Relaxed surfaces of SnS (Pnma)

Miller indices refer to the conventional cell with roughly a = 11.4 Å, b = 4.0 Å, c = 4.5 Å. A slab's termination, or an adsorbate's site, needn't be the most stable one. Unless it was free, the lattice is the bulk crystal's, which may come from another functional.

A (100) slab (4 S and 4 Sn atoms), relaxed in r2SCAN:
8
Lattice="3.954 0 0 0 4.5572 0 0 0 22.8781" pbc="T T F"
Sn 0.988 1.699 7.16
S 2.965 4.531 7.518
S 0.988 2.248 9.701
Sn 2.965 3.976 10.065
Sn 0.988 0.581 12.813
S 2.965 2.31 13.177
S 0.988 0.026 15.361
Sn 2.965 2.858 15.718
